Relaxed structures from a DFT study of SiH(NMe2)3 adsorbed on fluorinated monoclinic HfO2(-111), with 18.3 F per nm²

They can include metastable forms and reference structures, such as a clean host or a free molecule. Learned potentials proposed many of the starting structures, and made any amorphous part.

A slab (C6F48H19Hf36N3O48Si), relaxed in r2SCAN+rVV10 with the first 48 atoms held:
161
Lattice="11.8704 0 0 -4.9449 11.0328 0 0 0 32" pbc="T T F"
F 9.338 1.95 5.002
F 3.736 5.632 5
F -1.868 9.308 5
F 0.893 5.012 5.549
F 6.496 1.331 5.55
F 7.156 8.689 5.55
F 2.478 2.905 5.79
F 8.741 6.584 5.793
F 3.136 10.257 5.793
F -0.059 2.375 5.91
F 6.208 6.051 5.912
F 0.603 9.726 5.913
F 7.902 3.656 6.112
F 2.297 7.333 6.113
F -3.308 11.009 6.113
F 10.588 0.273 6.436
F 4.982 3.952 6.436
F -0.624 7.63 6.437
O 4.238 0.622 6.831
Hf 9.644 2.478 6.787
O -1.368 4.301 6.831
Hf 4.039 6.155 6.787
O 4.898 7.978 6.832
Hf -1.566 9.832 6.787
Hf 6.326 0.195 7.047
Hf 0.721 3.875 7.045
Hf 6.986 7.552 7.046
Hf 3.796 2.488 7.232
Hf -1.809 6.166 7.234
Hf 4.457 9.844 7.234
F 8.348 0.873 7.5
F 2.743 4.551 7.499
F -2.862 8.229 7.502
Hf 0.484 0.349 7.714
Hf 6.749 4.027 7.713
Hf 1.143 7.705 7.713
F 1.806 2.053 7.871
O 5.873 2.157 7.941
F 8.072 5.729 7.873
O 0.267 5.835 7.941
F 2.467 9.407 7.875
O 6.533 9.512 7.942
O -0.677 2.062 8.205
O 5.588 5.74 8.205
O -0.017 9.419 8.206
O 8.494 3.226 8.455
O 2.889 6.904 8.455
O -2.716 10.583 8.455
O 3.807 2.923 9.188
O -1.786 6.571 9.172
O 4.47 10.255 9.168
O 6.583 0.215 9.47
O 1.007 3.874 9.529
O 7.273 7.569 9.463
O 0.224 0.244 9.811
O 6.478 3.932 9.825
O 0.867 7.596 9.821
Hf 5.468 1.996 10.121
Hf -0.076 5.636 10.108
Hf 6.168 9.327 10.082
O 4.878 7.781 10.244
O 4.199 0.422 10.294
Hf -0.296 2.297 10.294
O -1.392 4.092 10.341
Hf 5.971 5.995 10.289
Hf 0.358 9.673 10.306
O 9.572 1.689 10.475
Hf 8.528 3.489 10.522
O 4.034 5.369 10.525
Hf 2.93 7.148 10.521
Hf -2.679 10.83 10.507
O -1.588 9.038 10.553
Hf 8.335 0.118 10.669
Hf -2.858 7.457 10.692
Hf 2.771 3.795 10.785
O 1.853 1.829 10.991
O 8.017 5.564 10.982
O 2.378 9.22 10.973
O 7.189 1.878 11.36
O 1.677 5.584 11.37
O -4.001 9.245 11.372
O -1.172 6.527 11.621
O 5.152 10.261 11.632
O 4.469 2.893 11.725
O -0.303 2.18 12.257
O 5.969 6.241 12.363
O 0.395 10.002 12.379
O 8.545 3.678 12.608
O 3.4 7.566 12.563
O -2.431 10.953 12.661
O -3.225 7.261 12.838
O 3.042 10.974 12.806
O 2.267 3.545 12.939
F 0.826 7.398 12.983
Hf 1.344 1.708 13.066
Hf 7.685 5.431 13.11
Hf 2.105 9.106 13.09
F -0.106 4.895 13.276
Hf 7.681 1.973 13.508
F 6.328 3.696 13.545
F 5.495 1.334 13.604
Hf -1.189 6.766 13.583
F 6.077 8.696 13.562
Hf -3.494 9.19 13.589
Hf 4.99 10.627 13.568
F -4.793 10.921 13.569
O 9.669 1.539 13.814
Hf 4.282 3.252 13.768
O 3.896 5.195 13.849
Hf 1.79 5.491 13.833
O -1.477 8.718 13.919
Hf 4.783 6.983 14.035
Hf -0.742 10.637 14.127
F 3.131 1.657 14.39
F 9.33 5.552 14.478
F 3.769 9.261 14.47
F 6.569 5.95 14.732
F 1.012 9.518 14.74
F 2.617 7.09 14.827
F 0.287 2.092 14.876
F -2.715 10.515 15.033
F 0.157 6.443 15.074
F 7.472 0.903 15.163
F 8.445 3.146 15.188
F 7.883 8.349 15.238
F 1.824 4.377 15.38
F 10.401 0.015 15.618
F 4.9 3.18 15.59
Hf 10.222 2.148 15.714
F 4.559 0.111 15.93
F 4.96 7.475 15.875
F -1.199 3.893 16.338
H 0.996 0.044 16.862
H 1.721 2.246 16.93
H 7.638 0.247 17.174
H 7.101 2.509 17.219
N -0.18 1.628 17.613
H 0.72 3.559 17.553
H 6.438 10.538 17.636
H 4.275 10.659 17.643
C 0.32 0.23 17.696
N 9.029 1.76 17.678
C 1.008 2.523 17.706
H 8.268 3.749 17.715
C 8.47 0.384 17.861
C 7.919 2.735 17.902
H 0.872 0.086 18.63
H 1.494 2.403 18.68
Si 10.426 2.079 18.766
H 8.117 0.268 18.889
H 7.558 2.653 18.933
H -1.393 3.523 19.021
H 5.503 10.333 19.617
N 10.403 1.307 20.276
C 5.472 10.909 20.538
H 4.576 10.61 21.094
H 6.348 10.636 21.138
H 10.343 3.15 21.295
C 10.341 2.082 21.508
H 9.431 1.845 22.071
H -0.669 1.858 22.148

A slab (C6F48H19Hf36N3O48Si), relaxed in r2SCAN+rVV10 with the first 48 atoms held:
161
Lattice="11.8704 0 0 -4.9449 11.0328 0 0 0 32" pbc="T T F"
F 9.338 1.95 5.002
F 3.736 5.632 5
F -1.868 9.308 5
F 0.893 5.012 5.549
F 6.496 1.331 5.55
F 7.156 8.689 5.55
F 2.478 2.905 5.79
F 8.741 6.584 5.793
F 3.136 10.257 5.793
F -0.059 2.375 5.91
F 6.208 6.051 5.912
F 0.603 9.726 5.913
F 7.902 3.656 6.112
F 2.297 7.333 6.113
F -3.308 11.009 6.113
F 10.588 0.273 6.436
F 4.982 3.952 6.436
F -0.624 7.63 6.437
O 4.238 0.622 6.831
Hf 9.644 2.478 6.787
O -1.368 4.301 6.831
Hf 4.039 6.155 6.787
O 4.898 7.978 6.832
Hf -1.566 9.832 6.787
Hf 6.326 0.195 7.047
Hf 0.721 3.875 7.045
Hf 6.986 7.552 7.046
Hf 3.796 2.488 7.232
Hf -1.809 6.166 7.234
Hf 4.457 9.844 7.234
F 8.348 0.873 7.5
F 2.743 4.551 7.499
F -2.862 8.229 7.502
Hf 0.484 0.349 7.714
Hf 6.749 4.027 7.713
Hf 1.143 7.705 7.713
F 1.806 2.053 7.871
O 5.873 2.157 7.941
F 8.072 5.729 7.873
O 0.267 5.835 7.941
F 2.467 9.407 7.875
O 6.533 9.512 7.942
O -0.677 2.062 8.205
O 5.588 5.74 8.205
O -0.017 9.419 8.206
O 8.494 3.226 8.455
O 2.889 6.904 8.455
O -2.716 10.583 8.455
O 3.811 2.919 9.165
O -1.794 6.591 9.188
O 4.475 10.264 9.17
O 6.602 0.199 9.469
O 0.988 3.893 9.487
O 7.274 7.559 9.502
O 0.212 0.244 9.816
O 6.477 3.931 9.814
O 0.869 7.607 9.819
Hf 5.502 1.971 10.082
Hf -0.116 5.662 10.123
Hf 6.168 9.326 10.093
O 4.209 0.42 10.243
Hf -0.293 2.314 10.291
O -1.398 4.097 10.287
Hf 5.978 5.993 10.298
O 4.871 7.777 10.262
Hf 0.369 9.668 10.292
O 9.629 1.68 10.523
Hf 8.526 3.462 10.508
O 4.029 5.366 10.536
Hf 2.927 7.151 10.509
O -1.575 9.041 10.541
Hf -2.676 10.83 10.506
Hf 8.345 0.128 10.707
Hf 2.739 3.811 10.706
Hf -2.846 7.478 10.756
O 1.753 1.857 10.971
O 8.035 5.518 10.996
O 2.42 9.208 10.984
O 7.237 1.895 11.322
O 1.645 5.59 11.346
O -3.955 9.255 11.361
O 4.428 2.855 11.626
O 5.095 10.223 11.633
O -1.184 6.534 11.705
O -0.273 2.531 12.348
O 6.016 6.254 12.345
O 0.414 9.954 12.344
O 2.674 0.089 12.576
O 8.88 3.661 12.606
O 3.303 7.411 12.605
O 2.369 3.614 12.835
O 3.032 10.986 12.849
F 0.174 0.045 12.945
F 6.42 3.733 12.926
O -3.247 7.283 12.903
F 0.814 7.443 12.936
Hf 1.491 1.76 13.077
Hf 7.755 5.422 13.076
Hf 2.151 9.126 13.079
F 5.5 1.243 13.315
F -0.074 4.859 13.31
F 6.135 8.597 13.319
Hf 4.436 3.284 13.565
Hf 5.095 10.65 13.576
Hf 7.532 1.922 13.73
Hf 1.941 5.581 13.722
Hf -1.14 6.979 13.698
Hf -3.69 9.257 13.71
O 4.034 5.163 13.907
O -1.61 8.871 13.882
O 9.61 1.483 13.981
Hf -1.401 3.301 14.019
Hf 4.863 6.991 14.037
Hf -0.748 10.683 14.003
F -2.316 5.404 14.296
F 3.245 1.831 14.38
F 3.897 9.193 14.384
F 0.349 2.142 14.689
F 6.604 5.803 14.681
F 0.978 9.458 14.687
F 8.292 3.392 14.916
F 2.778 7.043 14.908
F -2.914 10.764 14.854
F 5.749 2.898 15.02
F 0.343 6.459 14.971
F 6.377 10.275 15.042
F 7.345 0.775 15.231
F 1.864 4.4 15.221
F 7.922 8.172 15.234
F 4.514 0.164 15.799
F -1.096 3.814 15.822
F 5.182 7.493 15.835
H -1.694 7.261 15.921
H 8.814 5.167 16.556
H 7.216 5.711 17.108
H 1.725 6.223 17.103
H 1.177 7.903 17.051
H -3.455 9.392 17.179
H -2.396 10.812 17.272
C 8.242 5.49 17.422
Si -1.578 7.369 17.495
C 1.186 6.997 17.658
C -2.68 9.88 17.767
N -1.528 9.009 17.937
H 0.264 4.494 17.979
N -0.161 6.561 17.974
N 8.86 6.645 18.037
H 8.209 4.64 18.119
H -0.018 10.464 18.179
C -0.184 5.261 18.621
H 1.755 7.206 18.573
C -0.482 9.637 18.726
H -3.111 10.138 18.744
H -1.208 4.965 18.845
H 7.14 7.404 18.99
H 0.285 8.918 18.999
C 8.166 7.094 19.227
H 0.379 5.293 19.563
H -3.185 7.938 19.679
H -0.907 10.042 19.654
H 8.109 6.29 19.973

A slab (C6F48H19Hf36N3O48Si), relaxed in r2SCAN+rVV10 with the first 48 atoms held:
161
Lattice="11.8704 0 0 -4.9449 11.0328 0 0 0 32" pbc="T T F"
F 9.338 1.95 5.002
F 3.736 5.632 5
F -1.868 9.308 5
F 0.893 5.012 5.549
F 6.496 1.331 5.55
F 7.156 8.689 5.55
F 2.478 2.905 5.79
F 8.741 6.584 5.793
F 3.136 10.257 5.793
F -0.059 2.375 5.91
F 6.208 6.051 5.912
F 0.603 9.726 5.913
F 7.902 3.656 6.112
F 2.297 7.333 6.113
F -3.308 11.009 6.113
F 10.588 0.273 6.436
F 4.982 3.952 6.436
F -0.624 7.63 6.437
O 4.238 0.622 6.831
Hf 9.644 2.478 6.787
O -1.368 4.301 6.831
Hf 4.039 6.155 6.787
O 4.898 7.978 6.832
Hf -1.566 9.832 6.787
Hf 6.326 0.195 7.047
Hf 0.721 3.875 7.045
Hf 6.986 7.552 7.046
Hf 3.796 2.488 7.232
Hf -1.809 6.166 7.234
Hf 4.457 9.844 7.234
F 8.348 0.873 7.5
F 2.743 4.551 7.499
F -2.862 8.229 7.502
Hf 0.484 0.349 7.714
Hf 6.749 4.027 7.713
Hf 1.143 7.705 7.713
F 1.806 2.053 7.871
O 5.873 2.157 7.941
F 8.072 5.729 7.873
O 0.267 5.835 7.941
F 2.467 9.407 7.875
O 6.533 9.512 7.942
O -0.677 2.062 8.205
O 5.588 5.74 8.205
O -0.017 9.419 8.206
O 8.494 3.226 8.455
O 2.889 6.904 8.455
O -2.716 10.583 8.455
O 4.531 10.335 9.149
O 3.808 2.926 9.174
O -1.814 6.565 9.201
O 6.601 0.235 9.461
O 1.019 3.885 9.521
O 7.279 7.549 9.524
O 0.236 0.263 9.823
O 6.479 3.949 9.813
O 0.828 7.549 9.754
Hf 5.49 1.952 10.081
Hf -0.093 5.66 10.121
Hf 6.142 9.329 10.091
O 4.197 0.406 10.223
Hf -0.275 2.319 10.296
O -1.396 4.108 10.271
Hf 5.937 6.01 10.293
O 4.854 7.786 10.268
Hf 0.413 9.601 10.314
Hf 8.537 3.493 10.484
Hf 2.839 7.213 10.542
Hf -2.641 10.83 10.478
O 9.664 1.727 10.578
O 4.013 5.37 10.601
O -1.578 9.018 10.596
Hf 8.356 0.144 10.693
Hf 2.773 3.786 10.737
Hf -2.833 7.439 10.754
O 2.579 9.305 10.807
O 1.767 1.832 11.054
O 8.01 5.512 11.088
O 7.234 1.946 11.332
O 1.615 5.57 11.44
O -3.967 9.254 11.377
O 5.096 10.192 11.641
O 4.401 2.765 11.653
O -1.112 6.524 11.718
O 0.422 10.196 12.323
O -0.189 2.685 12.373
O 6.045 6.415 12.373
O 8.892 3.673 12.628
O 3.301 7.366 12.632
O -2.338 11.02 12.637
O 8.003 0.014 12.857
O 2.397 3.607 12.948
F 6.323 3.812 12.902
Hf 2.032 9.13 12.903
F 0.059 0.129 12.978
O -3.209 7.3 12.954
Hf 1.473 1.729 13.145
Hf 7.708 5.412 13.168
Hf 7.673 2.024 13.537
F 6.213 8.78 13.524
Hf -3.545 9.378 13.497
F 5.592 1.444 13.579
Hf 4.405 3.302 13.622
F -0.013 5.097 13.638
Hf 2.138 5.633 13.605
Hf 4.995 10.715 13.578
O 4.156 5.235 13.741
Hf -1.196 7.035 13.711
F 0.901 7.399 13.711
O 9.664 1.625 13.932
Hf 4.885 7.111 13.923
O -1.553 8.976 13.895
Hf -1.316 3.414 13.982
Hf -0.643 10.763 14.023
F -2.355 5.408 14.309
F 3.887 9.115 14.284
F 3.263 1.718 14.369
F 0.419 2.388 14.746
F 1.075 9.758 14.669
F 7.798 3.746 14.752
F 6.571 6.095 14.77
F -3.364 10.967 14.816
F 3.116 6.929 15.08
F 7.452 1.143 15.239
F 8.025 8.466 15.237
F 1.859 4.732 15.278
F 5.187 3.27 15.387
F 5.845 10.571 15.351
F -0.796 6.898 15.598
F -1.469 3.585 15.878
F -0.795 10.889 15.93
F 5.399 7.946 16.014
H 7.098 9.69 16.493
H 8.522 5.331 16.727
H -2.997 7.049 16.763
H 3.42 8.646 17.113
H 6.466 4.51 17.207
C 8.465 6.231 17.343
H -2.798 8.895 17.391
Si 6.106 7.8 17.485
N 7.023 9.424 17.486
N 7.071 6.467 17.729
H 5.197 10.492 17.697
H 11.609 0.418 17.921
C -3.462 9.447 18.045
C 6.402 5.195 18.057
H -3.129 10.483 18.083
C 6.193 10.492 18.128
H 9.087 6.069 18.228
C 3.466 8.361 18.162
H 5.351 5.351 18.293
H 2.713 7.584 18.324
N 4.791 7.865 18.524
H 3.202 9.233 18.771
H 6.893 4.734 18.92
H -3.467 9.013 19.044
H 6.145 10.306 19.2
C 4.899 7.503 19.927
H 4.17 6.726 20.181
H 5.895 7.121 20.152
H 4.703 8.369 20.572
